Relaxed point defects in PrPt5 (P6/mmm)

Each is one defect in a periodic cell, named by the atoms that it adds and removes. Nearby atoms may have rearranged, and its site needn't be the most stable one. Unless it was free, the lattice is the bulk crystal's, which may come from another functional.

One interstitial C atom (CPr3Pt15), relaxed in r2SCAN with the lattice free:
19
Lattice="2.7158 -4.7035 -4.57 -2.7154 -4.7034 -9.1401 5.4315 0.0002 -9.1397" pbc="T T T"
Pt 3.01 -7.772 -18.257
C 5.435 -6.276 -16.731
Pt 3.988 -7.113 -15.766
Pt 5.433 -4.604 -15.766
Pr 2.75 -4.864 -13.635
Pr 8 -4.658 -13.635
Pt 1.381 -7.018 -11.604
Pt -0.043 -4.712 -11.604
Pt 5.479 -4.7 -11.404
Pt 4.167 -2.407 -11.196
Pt 0.003 -6.276 -9.47
Pr 2.838 -4.604 -9.065
Pt -0.08 -3.428 -9.117
Pt 2.719 -1.573 -9.009
Pt 4.062 -2.399 -6.834
Pt 1.332 -2.322 -6.834
Pt 2.719 -1.573 -4.656
Pt -0.205 -2.925 -4.547
Pt 1.387 -2.395 -2.464
